Relaxed structures: P-4m2 Ga2AsP(100) [zincblende (110)] on Pm-3m SrTiO3(110)

1 cell of Ga2AsP(100) on 1 of SrTiO3(110), with [010] along [001]; the film is strained by −0.3% and −0.8% in the plane and +0.4% along its normal. The learned potential PET-MAD placed the film on the substrate, for up to three pairs of terminations. DFT then relaxed up to 6 Å on each side of the interface, with the rest of the substrate held and the rest of the film rigid, and the same atoms of each slab alone.

The interface (6 As, 12 Ga, 21 O, 6 P, 7 Sr and 7 Ti atoms), relaxed in r2SCAN+rVV10:
59
Lattice="3.902 0 0 0 5.5182 0 0 0 56" pbc="T T F"
O 1.954 4.438 6.851
O 0.002 2.602 7.757
Sr 0.001 0.075 7.933
Ti 1.952 3.034 7.88
O 1.952 1.203 9.17
O 1.95 3.964 9.43
Ti 1.953 0.065 10.657
Sr 0.001 2.793 10.704
O 0 5.502 10.665
O 1.951 1.38 12.05
O 1.951 4.139 12.05
Sr 0 0 13.43
O 0 2.759 13.43
Ti 1.951 2.759 13.43
O 1.951 1.38 14.809
O 1.951 4.139 14.809
O 0 0 16.189
Ti 1.951 0 16.189
Sr 0 2.759 16.189
O 1.951 1.38 17.568
O 1.951 4.139 17.568
Sr 0 0 18.948
O 0 2.759 18.948
Ti 1.951 2.759 18.948
O 1.954 4.183 20.254
O 1.952 1.429 20.436
Sr 3.896 2.78 21.594
Ti 1.938 0.002 21.74
O 0.005 5.495 21.69
O 1.954 3.849 22.847
O 1.959 0.943 23.4
O 0.008 2.6 24.183
Ti 1.922 2.728 24.257
Sr 3.897 5.333 24.677
O 1.96 3.948 25.645
P 0.024 1.628 27.19
Ga 1.975 2.97 27.349
Ga 0.024 0.432 29.198
As 1.975 4.51 29.21
P 0.024 1.731 31.184
Ga 1.974 3.069 31.166
Ga 0.022 0.401 33.138
As 1.972 4.492 33.139
P 0.024 1.733 35.102
Ga 1.975 3.075 35.104
Ga 0.022 0.401 37.066
As 1.972 4.492 37.068
P 0.024 1.733 39.03
Ga 1.975 3.075 39.033
Ga 0.022 0.401 40.995
As 1.972 4.492 40.997
P 0.024 1.733 42.959
Ga 1.975 3.075 42.962
Ga 0.023 0.383 44.894
As 1.973 4.46 44.954
P 0.021 1.732 46.849
Ga 1.974 3.076 46.998
Ga 0.016 5.502 48.395
As 1.966 4.317 49.132

The strained slab of P-4m2 Ga2AsP(100) [zincblende (110)] alone (6 As, 12 Ga and 6 P atoms), relaxed in r2SCAN+rVV10:
24
Lattice="3.902 0 0 0 5.5182 0 0 0 35.84" pbc="T T F"
P 0.027 1.553 6.889
Ga 1.978 2.691 7.439
Ga 0.028 0.418 8.971
As 1.979 4.498 9.018
P 0.028 1.714 10.979
Ga 1.979 3.055 10.995
Ga 0.028 0.396 12.949
As 1.978 4.487 12.95
P 0.029 1.728 14.913
Ga 1.981 3.07 14.915
Ga 0.028 0.396 16.878
As 1.978 4.487 16.879
P 0.029 1.728 18.842
Ga 1.981 3.07 18.844
Ga 0.028 0.396 20.806
As 1.978 4.487 20.808
P 0.029 1.728 22.77
Ga 1.981 3.07 22.773
Ga 0.029 0.378 24.705
As 1.978 4.455 24.765
P 0.026 1.727 26.661
Ga 1.98 3.071 26.81
Ga 0.021 5.497 28.207
As 1.972 4.312 28.943

The interface (6 As, 12 Ga, 21 O, 6 P, 7 Sr and 7 Ti atoms), relaxed in r2SCAN+rVV10:
59
Lattice="3.902 0 0 0 5.5182 0 0 0 56" pbc="T T F"
O 1.954 4.438 6.916
O 0.002 2.602 7.822
Ti 1.952 3.034 7.945
Sr 0.001 0.075 7.998
O 1.952 1.203 9.235
O 1.95 3.964 9.495
Ti 1.953 0.065 10.722
O 0 5.502 10.73
Sr 0.001 2.793 10.768
O 1.951 1.38 12.115
O 1.951 4.139 12.115
Sr 0 0 13.494
O 0 2.759 13.494
Ti 1.951 2.759 13.494
O 1.951 1.38 14.874
O 1.951 4.139 14.874
O 0 0 16.253
Ti 1.951 0 16.253
Sr 0 2.759 16.253
O 1.951 1.38 17.633
O 1.951 4.139 17.633
Sr 0 0 19.013
O 0 2.759 19.013
Ti 1.951 2.759 19.013
O 1.954 4.178 20.324
O 1.952 1.426 20.49
Sr 3.894 2.772 21.676
Ti 1.947 0.002 21.797
O 0.005 5.494 21.755
O 1.957 3.88 22.942
O 1.965 0.987 23.431
O 0.016 2.633 24.248
Ti 1.891 2.746 24.357
Sr 3.891 5.322 24.652
O 1.969 3.984 25.73
As 0.029 1.593 27.197
Ga 1.979 3.033 27.457
Ga 0.029 0.307 29.237
P 1.98 4.484 29.3
As 0.027 1.701 31.234
Ga 1.978 3.134 31.244
Ga 0.028 0.289 33.205
P 1.978 4.465 33.203
As 0.025 1.706 35.17
Ga 1.976 3.133 35.168
Ga 0.028 0.289 37.134
P 1.978 4.465 37.132
As 0.025 1.706 39.099
Ga 1.976 3.133 39.097
Ga 0.028 0.289 41.063
P 1.978 4.465 41.061
As 0.025 1.706 43.027
Ga 1.976 3.133 43.026
Ga 0.026 0.273 44.978
P 1.976 4.446 44.99
As 0.023 1.715 46.951
Ga 1.976 3.148 46.999
Ga 0.021 5.434 48.538
P 1.971 4.294 49.081

The strained slab of P-4m2 Ga2AsP(100) [zincblende (110)] alone (6 As, 12 Ga and 6 P atoms), relaxed in r2SCAN+rVV10:
24
Lattice="3.902 0 0 0 5.5182 0 0 0 35.84" pbc="T T F"
As 0.028 1.546 6.888
Ga 1.979 2.726 7.638
Ga 0.031 0.303 9.024
P 1.982 4.477 9.172
As 0.031 1.686 11.068
Ga 1.982 3.13 11.134
Ga 0.032 0.296 13.069
P 1.982 4.473 13.067
As 0.029 1.713 15.033
Ga 1.98 3.14 15.032
Ga 0.032 0.296 16.998
P 1.982 4.473 16.996
As 0.029 1.713 18.962
Ga 1.98 3.14 18.961
Ga 0.032 0.296 20.927
P 1.982 4.473 20.925
As 0.029 1.713 22.891
Ga 1.98 3.14 22.89
Ga 0.03 0.28 24.842
P 1.98 4.453 24.854
As 0.027 1.722 26.815
Ga 1.98 3.155 26.863
Ga 0.025 5.441 28.402
P 1.975 4.301 28.944
